Relaxed structures from a DFT study of Ni(CH2CHCH2)(CH2CHCH) adsorbed on Ni(111)

They can include metastable forms and reference structures, such as a clean host or a free molecule. Learned potentials proposed many of the starting structures, and made any amorphous part.

A slab (C6H9Ni65, net moment 38.5 μB), relaxed in rev-vdW-DF2 with the first 32 atoms held:
80
Lattice="9.8909 0 0 -4.9455 8.5658 0 0 0 22.5" pbc="T T F"
Ni 0 0 6
Ni 2.473 0 6
Ni 4.946 0 6
Ni 7.418 0 6
Ni -1.236 2.141 6
Ni 1.236 2.141 6
Ni 3.709 2.141 6
Ni 6.182 2.141 6
Ni -2.473 4.283 6
Ni 0 4.283 6
Ni 2.473 4.283 6
Ni 4.946 4.283 6
Ni -3.709 6.424 6
Ni -1.236 6.424 6
Ni 1.236 6.424 6
Ni 3.709 6.424 6
Ni 0 1.428 8.019
Ni 2.473 1.428 8.019
Ni 4.946 1.428 8.019
Ni 7.418 1.428 8.019
Ni -1.236 3.569 8.019
Ni 1.236 3.569 8.019
Ni 3.709 3.569 8.019
Ni 6.182 3.569 8.019
Ni -2.473 5.71 8.019
Ni 0 5.71 8.019
Ni 2.473 5.71 8.019
Ni 4.946 5.71 8.019
Ni -3.709 7.852 8.019
Ni -1.236 7.852 8.019
Ni 1.236 7.852 8.019
Ni 3.709 7.852 8.019
Ni 1.232 0.707 10.027
Ni 3.714 0.712 10.014
Ni 6.193 0.713 10.024
Ni 7.423 2.849 10.019
Ni 2.478 2.852 10.02
Ni 4.966 2.852 10.038
Ni -1.223 4.992 10.016
Ni 1.233 4.985 10.04
Ni 3.718 4.991 10.026
Ni 6.19 5.006 10.048
Ni -2.481 7.122 10.043
Ni 0 7.13 10.025
Ni 2.48 7.146 10.037
Ni 4.959 7.13 10.047
Ni 8.67 0.714 10.06
Ni -0.01 2.844 10.051
Ni 2.515 0.019 11.994
Ni 1.283 2.136 12.005
Ni 3.71 2.144 12.02
Ni -2.442 4.291 11.982
Ni 2.487 4.275 12.025
Ni 4.95 4.274 12.024
Ni 1.244 6.426 12.019
Ni 3.685 6.403 12.016
Ni -1.223 6.453 12.039
Ni -0.013 8.545 12.005
Ni -1.203 2.108 12.113
Ni 6.154 2.117 12.053
Ni 0.035 4.288 12.091
Ni -4.91 8.541 12.08
Ni 2.453 8.554 12.054
Ni 6.142 6.438 12.203
C -1.336 3.878 13.619
C 7.314 1.667 13.757
H 6.315 2.198 13.876
C 5.312 7.359 13.869
H -4.861 8.46 13.904
H -0.373 4.355 13.99
Ni -2.454 5.43 13.971
C -1.433 2.502 14.053
H 4.447 6.774 14.226
H 7.283 0.697 14.275
H -0.652 2.105 14.713
C -3.38 7.151 14.702
H -2.641 7.962 14.687
C -3.242 6.12 15.648
H 5.797 5.471 15.879
H -2.472 6.198 16.42

A slab (C6H9Ni65, net moment 38.6 μB), relaxed in rev-vdW-DF2 with the first 32 atoms held:
80
Lattice="9.8909 0 0 -4.9455 8.5658 0 0 0 22.5" pbc="T T F"
Ni 0 0 6
Ni 2.473 0 6
Ni 4.946 0 6
Ni 7.418 0 6
Ni -1.236 2.141 6
Ni 1.236 2.141 6
Ni 3.709 2.141 6
Ni 6.182 2.141 6
Ni -2.473 4.283 6
Ni 0 4.283 6
Ni 2.473 4.283 6
Ni 4.946 4.283 6
Ni -3.709 6.424 6
Ni -1.236 6.424 6
Ni 1.236 6.424 6
Ni 3.709 6.424 6
Ni 0 1.428 8.019
Ni 2.473 1.428 8.019
Ni 4.946 1.428 8.019
Ni 7.418 1.428 8.019
Ni -1.236 3.569 8.019
Ni 1.236 3.569 8.019
Ni 3.709 3.569 8.019
Ni 6.182 3.569 8.019
Ni -2.473 5.71 8.019
Ni 0 5.71 8.019
Ni 2.473 5.71 8.019
Ni 4.946 5.71 8.019
Ni -3.709 7.852 8.019
Ni -1.236 7.852 8.019
Ni 1.236 7.852 8.019
Ni 3.709 7.852 8.019
Ni 1.248 0.727 10.05
Ni 3.72 0.715 10.038
Ni 6.184 0.708 10.035
Ni 8.663 0.711 10.026
Ni 0.008 2.853 10.036
Ni 2.476 2.854 10.026
Ni 4.956 2.86 10.021
Ni 7.417 2.852 10.031
Ni -1.223 4.99 10.039
Ni 1.245 4.988 10.035
Ni 6.177 4.991 10.044
Ni -2.47 7.143 10.031
Ni 0.001 7.141 10.028
Ni 2.479 7.133 10.019
Ni 4.953 7.134 10.026
Ni 3.701 4.983 10.055
Ni 3.739 2.142 11.996
Ni 6.223 2.109 12.049
Ni 8.638 2.125 12.016
Ni -2.457 4.279 12.026
Ni -3.697 6.43 12.03
Ni -1.237 6.419 12.02
Ni 1.234 6.446 11.993
Ni 3.724 6.451 12.014
Ni -4.938 8.553 12.028
Ni -2.453 8.558 12.042
Ni 2.491 8.555 12.025
Ni 1.21 2.122 12.07
Ni -0.011 4.287 12.061
Ni 2.455 4.318 12.109
Ni 4.975 4.287 12.089
Ni 0.013 8.548 12.084
C 3.981 3.259 13.643
C 1.448 3.369 13.78
H 1.39 2.244 13.904
Ni 4.691 1.478 14.015
C 2.754 3.93 14.033
H 4.876 3.886 13.956
H 0.602 3.857 14.286
H 1.22 7.64 14.546
H 2.82 4.847 14.632
C 0.371 8.236 14.884
H -0.58 7.699 14.954
C 5.55 0.819 15.673
H 6.578 1.17 15.811
C 4.471 1.666 16.014
H 3.466 1.252 16.154
H 4.661 2.621 16.504

A slab (C6H9Ni65, net moment 38.3 μB), relaxed in rev-vdW-DF2 with the first 32 atoms held:
80
Lattice="9.8909 0 0 -4.9455 8.5658 0 0 0 22.5" pbc="T T F"
Ni 0 0 6
Ni 2.473 0 6
Ni 4.946 0 6
Ni 7.418 0 6
Ni -1.236 2.141 6
Ni 1.236 2.141 6
Ni 3.709 2.141 6
Ni 6.182 2.141 6
Ni -2.473 4.283 6
Ni 0 4.283 6
Ni 2.473 4.283 6
Ni 4.946 4.283 6
Ni -3.709 6.424 6
Ni -1.236 6.424 6
Ni 1.236 6.424 6
Ni 3.709 6.424 6
Ni 0 1.428 8.019
Ni 2.473 1.428 8.019
Ni 4.946 1.428 8.019
Ni 7.418 1.428 8.019
Ni -1.236 3.569 8.019
Ni 1.236 3.569 8.019
Ni 3.709 3.569 8.019
Ni 6.182 3.569 8.019
Ni -2.473 5.71 8.019
Ni 0 5.71 8.019
Ni 2.473 5.71 8.019
Ni 4.946 5.71 8.019
Ni -3.709 7.852 8.019
Ni -1.236 7.852 8.019
Ni 1.236 7.852 8.019
Ni 3.709 7.852 8.019
Ni 3.716 0.697 10
Ni 6.186 0.711 10.022
Ni 8.662 0.711 10.022
Ni 2.475 2.843 10.011
Ni 7.43 2.847 10.018
Ni -1.23 4.985 10.034
Ni 1.223 4.997 10.009
Ni 3.734 5.004 10.025
Ni 0.004 7.128 10.027
Ni 4.958 7.144 10.034
Ni 1.248 0.737 10.051
Ni 0.019 2.862 10.078
Ni 4.955 2.882 10.055
Ni 6.174 4.992 10.052
Ni -2.48 7.121 10.053
Ni 2.48 7.117 10.059
Ni 2.474 4.326 11.894
Ni 7.421 0.001 12.023
Ni 0.02 0.05 12.004
Ni 3.761 2.065 11.966
Ni 6.199 2.12 12.025
Ni 8.644 2.117 12.021
Ni 7.401 4.246 11.987
Ni -1.245 6.427 12.028
Ni -2.453 8.562 12.019
Ni 0.018 8.554 12.013
Ni -0.037 4.279 12.141
Ni -3.695 6.417 12.088
Ni 1.233 6.421 12.061
Ni 3.725 6.46 12.069
Ni 1.292 2.176 12.24
Ni 4.902 4.247 12.245
C 4.999 5.783 13.722
Ni 2.985 3.24 13.823
C 0.277 5.326 13.886
H 5.989 6.283 13.954
H 4.184 6.499 14.007
C 1.174 2.9 14.089
C 0.138 3.907 14.139
H 1.278 5.769 14.062
H -0.532 5.951 14.286
C 4.851 4.503 14.428
H -0.813 3.601 14.599
H 5.762 3.914 14.584
H 0.93 1.992 14.671
C 3.736 4.23 15.298
H 3.076 5.065 15.564
H 3.904 3.515 16.113

A slab (C6H9Ni65, net moment 38.6 μB), relaxed in rev-vdW-DF2 with the first 32 atoms held:
80
Lattice="9.8909 0 0 -4.9455 8.5658 0 0 0 22.5" pbc="T T F"
Ni 0 0 6
Ni 2.473 0 6
Ni 4.946 0 6
Ni 7.418 0 6
Ni -1.236 2.141 6
Ni 1.236 2.141 6
Ni 3.709 2.141 6
Ni 6.182 2.141 6
Ni -2.473 4.283 6
Ni 0 4.283 6
Ni 2.473 4.283 6
Ni 4.946 4.283 6
Ni -3.709 6.424 6
Ni -1.236 6.424 6
Ni 1.236 6.424 6
Ni 3.709 6.424 6
Ni 0 1.428 8.019
Ni 2.473 1.428 8.019
Ni 4.946 1.428 8.019
Ni 7.418 1.428 8.019
Ni -1.236 3.569 8.019
Ni 1.236 3.569 8.019
Ni 3.709 3.569 8.019
Ni 6.182 3.569 8.019
Ni -2.473 5.71 8.019
Ni 0 5.71 8.019
Ni 2.473 5.71 8.019
Ni 4.946 5.71 8.019
Ni -3.709 7.852 8.019
Ni -1.236 7.852 8.019
Ni 1.236 7.852 8.019
Ni 3.709 7.852 8.019
Ni 1.24 0.718 10.033
Ni 3.71 0.715 10.026
Ni 6.188 0.709 10.02
Ni 8.662 0.71 10.027
Ni 2.482 2.856 10.033
Ni 4.948 2.851 10.033
Ni 7.427 2.852 10.026
Ni -1.229 4.995 10.036
Ni 1.239 4.996 10.026
Ni 3.721 5.003 10.021
Ni 6.181 4.995 10.031
Ni -2.459 7.132 10.041
Ni 0.009 7.13 10.036
Ni 4.94 7.133 10.045
Ni 0.012 2.868 10.05
Ni 2.466 7.125 10.056
Ni 0.012 0.005 12.032
Ni 4.941 0.024 11.996
Ni 7.433 0.026 12.015
Ni -1.229 2.129 12.028
Ni 1.258 2.135 12.044
Ni 6.199 2.132 12.026
Ni 2.505 4.288 11.992
Ni 7.4 4.267 12.015
Ni -3.694 6.421 12.026
Ni -2.472 8.563 12.026
Ni 3.723 2.125 12.066
Ni -0.027 4.263 12.069
Ni 4.982 4.25 12.053
Ni -1.248 6.429 12.062
Ni 3.738 6.426 12.094
Ni 1.219 6.463 12.107
C 2.742 5.392 13.65
C 0.209 5.513 13.774
H 0.149 4.387 13.901
Ni 3.411 3.583 14.014
H 3.638 5.996 13.989
C 1.517 6.069 14.031
H -0.636 6.002 14.281
H 4.615 1.066 14.585
H 1.585 6.985 14.633
C 4.521 2.086 14.961
H 5.464 2.62 15.112
H 2.503 1.777 15.68
C 3.352 2.468 15.651
C 3.16 3.821 16.011
H 4.016 4.45 16.273
H 2.194 4.149 16.399

A slab (C6H9Ni65, net moment 38.9 μB), relaxed in rev-vdW-DF2 with the first 32 atoms held:
80
Lattice="9.8909 0 0 -4.9455 8.5658 0 0 0 22.5" pbc="T T F"
Ni 0 0 6
Ni 2.473 0 6
Ni 4.946 0 6
Ni 7.418 0 6
Ni -1.236 2.141 6
Ni 1.236 2.141 6
Ni 3.709 2.141 6
Ni 6.182 2.141 6
Ni -2.473 4.283 6
Ni 0 4.283 6
Ni 2.473 4.283 6
Ni 4.946 4.283 6
Ni -3.709 6.424 6
Ni -1.236 6.424 6
Ni 1.236 6.424 6
Ni 3.709 6.424 6
Ni 0 1.428 8.019
Ni 2.473 1.428 8.019
Ni 4.946 1.428 8.019
Ni 7.418 1.428 8.019
Ni -1.236 3.569 8.019
Ni 1.236 3.569 8.019
Ni 3.709 3.569 8.019
Ni 6.182 3.569 8.019
Ni -2.473 5.71 8.019
Ni 0 5.71 8.019
Ni 2.473 5.71 8.019
Ni 4.946 5.71 8.019
Ni -3.709 7.852 8.019
Ni -1.236 7.852 8.019
Ni 1.236 7.852 8.019
Ni 3.709 7.852 8.019
Ni 1.247 0.709 10.017
Ni 3.709 0.705 10.024
Ni 6.19 0.705 10.018
Ni 8.661 0.722 10.034
Ni 0.007 2.861 10.041
Ni 2.482 2.856 10.017
Ni 4.952 2.863 10.027
Ni 7.428 2.854 10.028
Ni -1.231 4.989 10.014
Ni 3.715 5.005 10.033
Ni -2.484 7.125 10.041
Ni 0.017 7.135 10.009
Ni 1.227 4.993 10.056
Ni 6.201 5.004 10.062
Ni 2.484 7.12 10.072
Ni 4.957 7.125 10.052
Ni 0.008 0.039 11.996
Ni 2.48 0.008 12.041
Ni 4.956 0.032 12.014
Ni 7.419 0.019 12.022
Ni 1.28 2.119 12.01
Ni 3.714 2.133 12.027
Ni 6.168 2.116 12.008
Ni 4.943 4.244 12.019
Ni 7.404 4.247 12.043
Ni 2.492 4.259 12.003
Ni -1.177 6.444 11.962
Ni -1.223 2.13 12.07
Ni 0.044 4.25 12.115
Ni 1.244 6.437 12.096
Ni 3.708 6.44 12.109
Ni 6.146 6.42 12.185
C -1.239 3.729 13.724
C -0.406 6.12 13.743
H -2.293 4.12 13.864
C 4.942 6.106 13.854
H 3.852 6.432 13.927
Ni -2.189 6.979 13.924
C -0.222 4.717 14.043
H -1.144 2.755 14.233
H 4.993 5.056 14.195
H 0.359 6.778 14.209
H 0.614 4.412 14.686
C 5.767 7.001 14.692
H -4.44 8.051 14.722
C -3.149 6.561 15.61
H -3.034 5.492 15.817
H -2.812 7.238 16.401
